Relaxed structures from a DFT study of an O vacancy near the interface of amorphous HfO2 on amorphous InGa3Zn2O8

They can include metastable forms and reference structures, such as a clean host or a free molecule. Learned potentials proposed many of the starting structures, and made any amorphous part.

A periodic cell (Ga30Hf40In10O159Zn20, charge +2), relaxed in r2SCAN:
259
Lattice="11 0 0 0 11 0 0 0 25.96" pbc="T T T"
O 6.266 8.391 0.042
Ga 0.907 4.791 0.191
O 0.719 1.295 0.385
Ga 1.832 9.316 0.534
O 4.541 5.71 0.728
O 4.255 10.979 0.676
O 0.457 8.097 0.894
O 3.455 8.405 0.902
Zn 4.811 1.846 1.036
In 9.799 2.308 1.024
O 10.31 5.785 0.988
O 7.763 9.911 1.357
Zn 7.318 0.802 1.629
O 1.863 5.464 1.697
O 7.207 5.779 1.695
Zn 7.105 7.937 1.765
In 9.873 9.725 1.776
Zn 5.715 4.518 2
Ga 4.523 9.717 2.037
O 1.167 10.337 1.96
Ga 1.504 1.231 2.112
O 6.361 2.588 2.08
Ga 0.551 6.722 2.284
O 9.482 0.783 2.443
O 3.271 1.946 2.369
O 0.714 3.007 2.357
O 9.027 7.677 2.361
Ga 8.895 5.648 2.5
In 3.506 6.722 2.46
O 9.062 3.681 2.685
Zn 2.625 3.814 2.739
O 5.267 8.038 2.831
O 5.795 0.036 2.952
O 1.752 7.814 3.148
O 4.301 4.879 3.326
O 3.436 10.013 3.515
Zn 7.554 2.767 3.626
Ga 10.748 3.909 3.632
O 10.658 5.746 3.616
Ga 1.582 9.601 3.748
Zn 4.053 0.816 3.822
O 10.409 9.529 3.93
O 1.272 0.728 4.052
O 8.212 5.945 4.338
Ga 6.966 10.641 4.288
In 10.177 0.621 4.497
In 9.166 7.85 4.489
Ga 5.574 7.984 4.65
O 7.248 8.86 4.57
O 2.343 3.747 4.739
O 8.135 1.06 4.816
O 3.241 6.683 4.905
O 6.457 3.501 5.017
O 10.55 2.788 5.062
Ga 3.706 4.959 5.165
Ga 7.079 5.136 5.492
In 1.831 1.96 5.643
O 5.768 6.428 5.596
O 1.681 9.325 5.632
O 6.176 0.096 5.857
O 3.793 1.086 5.877
Ga 2.686 7.904 6.082
Zn 5.072 2.678 6.192
O 4.505 8.731 6.152
O 9.736 7.866 6.479
O 10.589 0.21 6.559
Ga 7.585 1.08 6.714
Zn 0.088 9.305 6.703
Ga 4.69 10.533 6.699
Ga 10.372 3.293 6.832
O 4.231 4.332 6.841
O 10.486 5.075 7.129
O 7.81 5.123 7.219
Zn 5.509 7.25 7.314
O 1 2.621 7.392
Ga 9.092 6.442 7.438
O 6.331 2.188 7.546
O 9.022 2.256 7.549
O 1.924 7.349 7.67
O 8.177 10.741 7.918
Zn 0.866 5.734 8.203
O 7.195 7.658 8.182
Ga 9.915 0.389 8.302
O 5.413 10.369 8.374
In 7.626 3.519 8.669
Ga 4.281 4.536 8.747
O 0.159 9.805 8.727
O 4.447 6.535 8.771
Ga 7.159 9.432 8.778
Zn 1.801 2.486 9.047
Zn 5.467 1.298 9.105
O 3.772 2.767 9.13
O 10.002 6.692 9.089
Ga 2.77 7.272 9.366
O 5.995 4.58 9.595
O 2.189 5.464 9.622
Ga 10.334 8.429 9.696
O 3.254 9.029 9.786
O 2.007 0.657 9.999
O 9.856 0.996 10.073
O 7.089 1.982 10.076
In 6.246 6.655 10.09
Ga 1.602 9.855 10.101
O 8.814 9.3 10.157
O 8.747 4.102 10.448
O 6.279 8.905 10.42
O 1.005 7.958 10.466
O 0.998 3.079 10.727
Ga 9.395 5.808 10.679
O 4.882 0.6 10.802
Ga 4.674 9.799 10.782
Ga 8.245 0.899 11.015
O 8.036 6.874 11.123
Zn 0.508 1.043 11.171
In 3.45 1.976 11.199
Ga 1.727 4.765 11.424
Zn 7.044 3.398 11.524
O 3.48 4.045 11.592
O 10.859 5.357 11.656
Ga 7.813 8.819 11.688
O 5.022 6.714 11.778
O 0.719 9.954 11.923
In 10.086 3.235 12.095
O 7.621 10.673 12.219
O 8.276 2.101 12.489
Ga 4.654 5.104 12.472
Ga 1.099 8.158 12.507
O 4.337 9.326 12.49
O 2.013 6.476 12.736
O 6.099 4.095 12.949
O 2.865 1.091 12.973
O 10.996 1.505 12.971
Zn 5.585 8.021 13.219
O 1.288 3.947 13.263
O 10.485 7.588 13.317
O 7.474 8.22 13.355
Zn 10.588 10.568 13.435
Zn 3.333 10.3 13.707
O 9.645 4.319 13.804
Hf 0.156 5.685 13.842
Hf 7.447 0.808 14.104
Hf 1.692 2.222 14.094
O 2.044 8.649 14.166
O 4.209 5.302 14.296
Zn 8.877 7.615 14.525
O 9.01 10.708 14.646
O 5.782 2.047 14.731
Hf 3.132 6.987 14.73
O 4.887 7.961 15.015
Hf 5.585 4.024 15.057
O 0.53 10.749 15.12
O 8.558 2.161 15.31
O 1.587 5.741 15.31
O 6.156 10.629 15.292
O 3.175 2.655 15.487
O 7.213 5.05 15.581
O 10.016 6.023 15.598
O 3.28 10.66 15.589
O 0.581 2.157 15.763
Hf 9.048 4.157 15.795
Hf 10.012 0.871 16.078
Hf 4.652 1.005 16.131
O 7.939 7.929 16.157
Hf 1.54 9.451 16.214
Hf 6.149 8.88 16.455
O 2.687 7.653 16.643
O 10.984 8.11 16.745
O 10.933 4.12 17.003
O 5.359 3.957 17.058
Hf 0.662 6.202 17.075
Hf 1.873 3.005 17.187
O 10.098 10.397 17.489
O 5.982 1.215 17.632
O 5.467 7.201 17.578
O 8.41 4.285 17.713
Hf 6.809 5.634 17.813
Hf 9.125 8.498 17.761
O 3.508 1.845 17.876
O 9.561 1.848 17.862
O 4.931 9.735 17.943
O 7.48 9.694 17.934
O 2.167 4.851 18.001
O 2.154 10.056 17.962
Hf 3.673 8.092 18.463
O 1.071 1.797 18.596
O 8.228 6.844 18.68
Hf 5.287 2.839 18.815
Hf 10.051 3.656 18.874
O 10.745 5.759 18.899
O 1.653 7.518 19.023
Hf 10.069 0.429 19.242
Hf 6.416 10.934 19.236
Hf 2.682 0.49 19.331
O 6.065 4.77 19.435
O 10.13 8.431 19.559
O 3.834 6.454 19.692
O 6.927 2.093 19.813
Hf 1.784 5.627 19.932
O 4.638 0.933 20.004
O 3.27 9.422 20.129
O 8.374 10.803 20.137
O 0.759 10.799 20.2
O 0.729 3.899 20.32
O 8.855 4.526 20.259
O 4.174 3.429 20.428
Hf 9.466 6.491 20.439
O 9.841 2.096 20.451
Hf 0.962 8.774 20.531
O 6.152 9.725 20.939
O 2.375 1.58 21.157
Hf 4.753 5.305 21.175
Hf 7.653 3.232 21.286
O 0.409 6.77 21.281
O 8.061 7.66 21.331
Hf 0.565 2.274 21.498
O 2.667 5.561 21.755
Hf 8.108 9.607 21.803
Hf 4.386 9.021 21.869
O 10.281 9.426 21.946
Hf 4.231 1.986 21.985
O 6.656 4.872 21.985
O 5.306 7.152 22.031
O 2.289 8.413 22.165
O 6.249 2.114 22.524
O 9.149 5.682 22.507
O 4.264 10.941 22.532
O 8.73 2.758 22.945
O 4.263 3.941 22.902
Hf 7.247 6.644 22.943
O 0.509 3.441 23.123
Hf 1.646 6.734 23.071
O 0.433 0.904 23.227
O 7.175 8.687 23.49
O 8.676 10.723 23.491
Hf 10.677 10.117 23.736
Hf 9.695 4.315 23.851
O 3.2 1.69 24.02
O 0.352 8.167 23.995
O 4.282 8.896 24.023
Hf 7.118 2.171 24.398
O 3.11 6.314 24.419
O 0.332 5.745 24.54
O 5.812 5.926 24.466
Hf 1.311 2.132 24.634
Hf 3.947 10.834 24.552
O 6.1 0.284 24.742
Hf 4.158 4.438 24.78
O 8.463 6.627 24.771
O 1.938 10.261 24.942
O 8.067 3.896 25.06
Hf 7.519 9.897 25.131
Hf 4.645 7.413 25.333
O 5.442 2.97 25.436
Hf 10.21 7.306 25.395
O 10.703 3.448 25.533
O 2.362 3.767 25.5
O 9.613 9.383 25.5
Zn 7.226 5.45 25.78
O 8.271 1.239 25.87

A periodic cell (Ga30Hf40In10O159Zn20, charge +1, net moment 1 μB), relaxed in r2SCAN:
259
Lattice="11 0 0 0 11 0 0 0 25.96" pbc="T T T"
O 6.279 8.398 0.031
Ga 0.88 4.84 0.18
O 0.655 1.323 0.379
Ga 1.831 9.369 0.557
O 4.301 0.002 0.669
O 4.546 5.743 0.746
O 0.462 8.14 0.865
O 3.461 8.454 0.901
Zn 4.826 1.887 1.025
O 10.299 5.846 0.963
In 9.778 2.403 1.081
O 7.756 9.949 1.317
Zn 7.331 0.827 1.702
O 1.857 5.54 1.653
O 7.213 5.82 1.719
Zn 7.098 7.983 1.791
In 9.848 9.788 1.808
O 1.117 10.378 1.967
Ga 1.46 1.283 2.108
O 6.341 2.634 2.123
Zn 5.724 4.561 2.073
Ga 4.527 9.765 2.07
O 3.219 2.022 2.239
O 0.678 3.072 2.318
Ga 0.551 6.801 2.261
O 9.023 7.76 2.368
O 9.395 0.853 2.488
Ga 8.918 5.687 2.53
In 3.507 6.774 2.458
Zn 2.619 3.869 2.628
O 9.108 3.754 2.708
O 5.261 8.074 2.862
O 5.807 0.054 2.971
O 1.764 7.872 3.135
O 4.235 4.875 3.359
O 3.4 10.12 3.493
Zn 7.626 2.824 3.628
O 10.66 5.852 3.59
Ga 10.939 4.039 3.718
Zn 4.071 0.936 3.752
Ga 1.57 9.657 3.77
O 1.198 0.839 4.029
O 10.393 9.604 3.966
O 8.245 6.034 4.332
Ga 6.798 10.648 4.449
In 10.122 0.704 4.548
In 9.132 7.935 4.522
O 1.941 4.105 4.609
Ga 5.511 7.924 4.71
O 7.173 8.879 4.657
O 8.049 1.008 4.914
O 3.411 6.849 4.883
O 10.455 2.911 5.097
O 6.633 3.567 5.058
Ga 3.523 5.04 5.147
O 3.789 1.752 5.422
In 1.805 2.174 5.547
Ga 7.22 5.194 5.55
O 1.678 9.319 5.636
O 5.864 6.413 5.668
O 5.959 0.146 5.996
Zn 5.144 2.866 6.133
Ga 2.781 7.994 6.148
O 4.606 8.673 6.328
O 9.762 7.915 6.497
O 10.721 0.303 6.566
Zn 0.059 9.359 6.691
Ga 7.471 1.07 6.768
O 4.077 4.426 6.816
Ga 10.377 3.442 6.875
Ga 4.668 10.424 7.106
O 7.892 5.2 7.296
O 1.03 2.76 7.361
O 10.471 5.187 7.361
Zn 5.677 7.229 7.379
O 6.332 2.3 7.563
O 9.076 2.314 7.581
Ga 9.092 6.638 7.642
O 2.061 7.383 7.731
O 8.291 10.743 7.819
Ga 9.924 0.582 8.222
O 7.397 7.645 8.24
Zn 0.906 5.888 8.313
O 5.759 10.413 8.628
In 7.688 3.569 8.681
Ga 4.268 4.544 8.745
O 0.251 9.786 8.704
O 4.591 6.506 8.812
Ga 7.388 9.425 8.861
Zn 1.804 2.466 9.005
O 3.773 2.774 9.134
Zn 5.473 1.448 9.158
O 10.18 6.937 9.284
Ga 2.958 7.26 9.419
O 3.604 9.066 9.418
Ga 1.957 9.837 9.478
O 6.016 4.534 9.641
O 2.316 5.461 9.654
O 1.996 0.573 9.984
O 9.892 1.012 10.053
O 7.169 1.987 10.068
Ga 10.525 8.696 10.063
In 6.325 6.587 10.18
O 8.816 9.398 10.187
O 8.835 4.14 10.45
O 1.458 8.149 10.511
O 6.366 8.774 10.49
Ga 9.52 5.844 10.709
Ga 4.857 9.869 10.66
O 4.873 0.684 10.833
O 1.167 2.991 10.755
Ga 8.274 0.865 11.016
Zn 0.471 0.564 11.169
In 3.329 1.946 11.225
O 8.126 6.856 11.195
Ga 1.824 4.701 11.424
Zn 7.125 3.402 11.517
O 10.975 5.261 11.642
O 3.548 3.985 11.664
Ga 7.852 8.796 11.734
O 5.013 6.665 11.802
O 0.015 9.626 11.841
In 10.192 3.129 12.012
O 7.607 10.663 12.245
O 4.362 9.311 12.333
O 8.3 2.074 12.489
Ga 4.707 5.056 12.511
Ga 1.112 8.09 12.493
O 2.061 6.38 12.774
O 2.761 0.922 12.935
O 10.934 1.317 12.858
O 6.219 4.135 12.963
Zn 5.587 8.036 13.156
O 1.302 3.757 13.289
O 10.522 7.397 13.304
O 7.493 8.195 13.407
Zn 10.335 10.424 13.476
Zn 3.44 10.219 13.656
O 9.701 4.198 13.791
Hf 0.225 5.541 13.838
Hf 7.378 0.822 14.095
Hf 1.551 1.98 14.101
O 2.041 8.642 14.075
O 4.267 5.269 14.347
Zn 8.86 7.413 14.527
O 5.7 2.045 14.705
Hf 3.135 6.947 14.697
O 8.885 10.683 14.741
Hf 5.709 4.039 15.036
O 4.865 7.976 14.954
O 0.498 10.805 15.05
O 8.45 2.155 15.328
O 1.627 5.683 15.337
O 6.081 10.628 15.256
O 3.016 2.47 15.489
O 3.266 10.595 15.536
O 7.309 5.079 15.569
O 10.046 5.975 15.572
O 0.389 2.209 15.751
Hf 9.112 4.104 15.797
Hf 9.919 0.864 16.1
Hf 4.581 0.999 16.116
O 7.925 7.878 16.167
Hf 1.525 9.48 16.166
Hf 6.146 8.874 16.411
O 2.661 7.68 16.595
O 10.962 8.117 16.698
O 5.388 3.962 17.017
O 10.938 4.144 17.038
Hf 0.67 6.222 17.069
Hf 1.813 3.006 17.152
O 5.451 7.202 17.53
O 10.119 10.399 17.494
O 5.94 1.225 17.602
O 8.423 4.295 17.706
Hf 9.116 8.51 17.741
Hf 6.836 5.657 17.788
O 3.482 1.887 17.886
O 9.504 1.851 17.875
O 4.925 9.731 17.907
O 7.478 9.725 17.875
O 2.133 10.102 17.905
O 2.17 4.845 18.001
Hf 3.665 8.1 18.425
O 1.028 1.798 18.563
O 8.222 6.866 18.686
Hf 5.273 2.861 18.79
Hf 10.039 3.666 18.891
O 10.74 5.78 18.897
O 1.642 7.528 18.983
Hf 10.066 0.438 19.246
Hf 6.4 10.952 19.204
Hf 2.668 0.511 19.32
O 6.056 4.798 19.4
O 10.127 8.45 19.54
O 3.827 6.479 19.671
O 6.912 2.113 19.789
Hf 1.775 5.637 19.916
O 4.625 0.942 19.985
O 3.251 9.436 20.09
O 8.356 10.813 20.109
O 0.763 10.807 20.188
O 0.719 3.915 20.317
O 8.845 4.543 20.262
O 4.187 3.45 20.426
Hf 9.459 6.514 20.441
O 9.842 2.101 20.457
Hf 0.959 8.784 20.51
O 6.134 9.748 20.914
O 2.365 1.615 21.133
Hf 4.746 5.334 21.16
Hf 7.624 3.251 21.283
O 0.407 6.798 21.268
O 8.049 7.69 21.319
Hf 0.556 2.298 21.515
O 2.66 5.589 21.739
Hf 8.089 9.635 21.796
Hf 4.371 9.05 21.857
O 10.261 9.461 21.927
Hf 4.219 2.014 21.988
O 6.644 4.904 21.966
O 5.292 7.182 22.017
O 2.287 8.44 22.143
O 6.237 2.143 22.511
O 9.139 5.723 22.491
O 4.245 10.968 22.521
O 8.717 2.799 22.936
O 4.252 3.973 22.898
Hf 7.236 6.675 22.942
O 0.495 3.471 23.125
Hf 1.644 6.763 23.068
O 0.431 0.932 23.225
O 7.169 8.715 23.478
O 8.662 10.762 23.478
Hf 10.658 10.15 23.724
Hf 9.676 4.361 23.852
O 3.185 1.72 24.015
O 0.352 8.209 23.974
O 4.282 8.927 24.015
Hf 7.119 2.205 24.406
O 3.106 6.349 24.413
O 0.318 5.788 24.514
O 5.8 5.958 24.465
Hf 3.947 10.868 24.557
O 6.099 0.316 24.711
Hf 1.289 2.166 24.651
Hf 4.154 4.47 24.779
O 8.459 6.65 24.754
O 8.038 3.955 25.036
O 1.95 10.308 24.961
Hf 7.508 9.932 25.134
Hf 4.639 7.453 25.343
O 5.438 3.002 25.421
Hf 10.201 7.356 25.383
O 10.68 3.492 25.526
O 2.343 3.81 25.486
O 9.605 9.42 25.479
Zn 7.215 5.504 25.804
O 8.247 1.314 25.897

A periodic cell (Ga30Hf40In10O159Zn20, charge +1, net moment 1 μB), relaxed in r2SCAN:
259
Lattice="11 0 0 0 11 0 0 0 25.96" pbc="T T T"
O 6.258 8.388 0.02
Ga 0.841 4.837 0.189
O 0.596 1.319 0.385
Ga 1.788 9.363 0.565
O 4.277 0.006 0.677
O 4.502 5.742 0.748
O 0.439 8.119 0.859
O 3.428 8.46 0.905
Zn 4.774 1.894 1.035
O 10.25 5.846 0.965
In 9.715 2.415 1.085
O 7.694 9.961 1.318
Zn 7.275 0.829 1.74
O 1.813 5.536 1.661
O 7.161 5.825 1.716
Zn 7.039 7.991 1.798
In 9.785 9.803 1.81
O 1.05 10.374 1.963
Ga 1.395 1.286 2.115
O 6.281 2.641 2.142
Zn 5.671 4.572 2.07
Ga 4.477 9.778 2.092
O 3.155 2.028 2.238
O 0.614 3.08 2.315
Ga 0.503 6.796 2.267
O 8.961 7.773 2.372
O 9.312 0.876 2.507
Ga 8.859 5.708 2.54
In 3.462 6.781 2.455
Zn 2.567 3.875 2.645
O 9.036 3.766 2.72
O 5.213 8.084 2.873
O 5.741 0.065 3.013
O 1.715 7.87 3.135
O 4.192 4.883 3.369
O 3.328 10.143 3.493
O 10.594 5.856 3.588
Zn 7.542 2.854 3.651
Ga 10.859 4.043 3.706
Zn 3.999 0.958 3.768
Ga 1.5 9.658 3.764
O 1.123 0.847 4.028
O 10.318 9.623 3.951
O 8.168 6.063 4.332
In 9.048 7.974 4.53
Ga 6.655 10.644 4.534
In 10.031 0.706 4.559
O 1.887 4.14 4.608
Ga 5.426 7.9 4.735
O 7.079 8.887 4.709
O 3.41 6.884 4.864
O 7.939 0.98 4.969
O 10.401 2.903 5.085
O 6.591 3.57 5.125
Ga 3.473 5.065 5.156
O 3.726 1.825 5.414
In 1.731 2.203 5.527
Ga 7.18 5.215 5.578
O 1.603 9.303 5.61
O 5.819 6.419 5.73
O 5.795 0.152 6.087
Ga 2.739 8.013 6.136
Zn 5.058 2.923 6.199
O 4.543 8.7 6.344
O 9.704 7.976 6.49
O 10.648 0.308 6.567
Zn 0.034 9.372 6.743
Ga 7.342 1.071 6.793
Ga 10.333 3.493 6.848
O 3.999 4.489 6.851
O 10.528 5.247 7.198
Ga 4.483 10.427 7.21
O 7.933 5.2 7.287
O 0.962 2.751 7.358
Zn 5.619 7.291 7.417
O 6.264 2.326 7.619
O 9.027 2.385 7.578
Ga 9.112 6.65 7.617
O 2.076 7.388 7.727
O 8.222 10.82 7.87
Ga 9.861 0.709 8.18
O 7.38 7.657 8.222
Zn 0.935 5.874 8.258
O 0.568 9.776 8.648
In 7.649 3.627 8.699
Ga 2.416 10.354 8.673
O 5.693 10.403 8.702
Ga 4.185 4.659 8.802
O 4.558 6.657 8.902
Ga 7.446 9.419 8.866
Zn 1.82 2.565 8.979
O 3.826 2.813 9.148
Zn 5.469 1.518 9.224
O 10.21 6.871 9.197
Ga 2.858 7.38 9.473
O 5.99 4.622 9.616
O 2.399 5.407 9.565
O 3.416 9.144 9.773
O 2.06 0.733 9.858
O 9.948 1.011 10.011
Ga 10.807 8.679 9.96
O 7.178 2.021 10.1
O 9.014 9.297 10.079
In 6.339 6.644 10.183
O 8.88 4.137 10.436
O 6.486 8.818 10.497
O 1.317 7.697 10.606
Ga 4.924 9.889 10.605
Ga 9.592 5.848 10.67
O 1.233 3.08 10.753
O 4.907 0.729 10.883
Zn 0.581 0.378 11.028
Ga 8.355 0.911 11.002
In 3.294 1.999 11.227
O 8.175 6.829 11.181
Ga 1.883 4.783 11.387
Zn 7.265 3.464 11.575
O 3.599 4.043 11.664
O 0.009 5.252 11.666
Ga 8.054 8.775 11.653
O 0.141 9.579 11.823
O 5.091 6.748 11.889
In 10.321 3.105 12.003
O 7.803 10.636 12.199
O 4.743 9.538 12.436
O 8.37 2.079 12.493
Ga 4.758 5.098 12.529
Ga 1.149 8.006 12.475
O 0.024 1.24 12.722
O 2.139 6.282 12.823
O 2.822 0.889 12.915
O 6.273 4.171 12.964
Zn 5.773 8.082 13.186
O 1.304 3.661 13.327
O 10.617 7.358 13.384
O 7.667 8.22 13.36
Zn 10.393 10.423 13.41
Zn 3.469 10.189 13.629
O 9.732 4.159 13.801
Hf 0.285 5.471 13.862
O 2.161 8.612 14.002
Hf 7.429 0.777 14.078
Hf 1.549 1.867 14.102
O 4.33 5.238 14.378
Zn 8.983 7.428 14.557
O 5.732 2.013 14.675
Hf 3.198 6.908 14.704
O 8.96 10.659 14.71
O 4.947 7.951 14.926
Hf 5.779 4.005 15.03
O 0.579 10.825 15.02
O 8.453 2.106 15.329
O 6.152 10.601 15.265
O 1.684 5.652 15.368
O 3.008 2.389 15.486
O 3.334 10.542 15.532
O 7.367 5.044 15.583
O 10.096 5.925 15.6
O 0.35 2.225 15.727
Hf 9.167 4.05 15.805
Hf 9.945 0.835 16.099
Hf 4.609 0.986 16.096
O 7.965 7.88 16.142
Hf 1.579 9.464 16.151
Hf 6.179 8.853 16.431
O 2.717 7.682 16.581
O 0.004 8.099 16.677
O 5.421 3.924 17.009
Hf 1.824 2.988 17.136
O 10.968 4.118 17.068
Hf 0.693 6.197 17.077
O 5.479 7.162 17.516
O 10.152 10.37 17.485
O 5.942 1.191 17.603
O 8.451 4.257 17.714
Hf 9.147 8.486 17.732
Hf 6.862 5.607 17.79
O 9.512 1.819 17.874
O 3.497 1.878 17.882
O 4.96 9.684 17.942
O 7.509 9.697 17.888
O 2.152 10.098 17.884
O 2.192 4.818 18.012
Hf 3.69 8.065 18.43
O 1.042 1.78 18.539
O 8.241 6.84 18.671
Hf 5.274 2.833 18.791
Hf 10.055 3.636 18.903
O 10.753 5.761 18.906
O 1.657 7.505 18.972
Hf 10.062 0.404 19.246
Hf 6.401 10.927 19.21
Hf 2.669 0.504 19.311
O 6.079 4.757 19.407
O 10.138 8.435 19.537
O 3.841 6.448 19.667
O 6.91 2.085 19.792
Hf 1.778 5.612 19.917
O 4.621 0.924 19.985
O 3.245 9.409 20.088
O 8.352 10.796 20.114
O 0.771 10.782 20.169
O 0.727 3.894 20.326
O 8.857 4.519 20.274
O 4.187 3.437 20.429
Hf 9.457 6.499 20.442
O 9.86 2.068 20.453
Hf 0.972 8.766 20.505
O 6.127 9.742 20.927
O 2.353 1.601 21.126
Hf 4.736 5.318 21.173
Hf 7.598 3.25 21.278
O 0.403 6.787 21.266
O 8.045 7.682 21.314
Hf 0.55 2.282 21.531
O 2.655 5.589 21.744
Hf 8.085 9.627 21.803
Hf 4.359 9.045 21.864
O 10.254 9.466 21.928
Hf 4.201 2.004 21.993
O 6.63 4.899 21.977
O 5.279 7.177 22.017
O 2.273 8.434 22.152
O 6.214 2.139 22.509
O 9.129 5.723 22.489
O 4.219 10.962 22.527
O 8.691 2.8 22.93
O 4.229 3.963 22.904
Hf 7.22 6.676 22.943
O 0.472 3.464 23.135
Hf 1.619 6.758 23.072
O 0.416 0.925 23.231
O 7.156 8.71 23.479
O 8.647 10.757 23.487
Hf 10.64 10.146 23.733
Hf 9.648 4.358 23.854
O 3.154 1.714 24.022
O 0.324 8.202 23.976
O 4.257 8.922 24.019
Hf 7.084 2.204 24.411
O 3.08 6.344 24.414
O 0.293 5.783 24.519
O 5.77 5.953 24.468
Hf 3.916 10.863 24.564
O 6.065 0.313 24.701
Hf 1.256 2.163 24.668
O 8.433 6.632 24.749
Hf 4.121 4.467 24.784
O 8.011 3.946 25.042
O 1.915 10.306 24.971
Hf 7.476 9.937 25.138
Hf 4.611 7.45 25.349
O 5.406 3 25.429
Hf 10.17 7.351 25.386
O 10.643 3.49 25.532
O 2.31 3.806 25.494
O 9.573 9.415 25.494
Zn 7.186 5.498 25.804
O 8.196 1.31 25.908
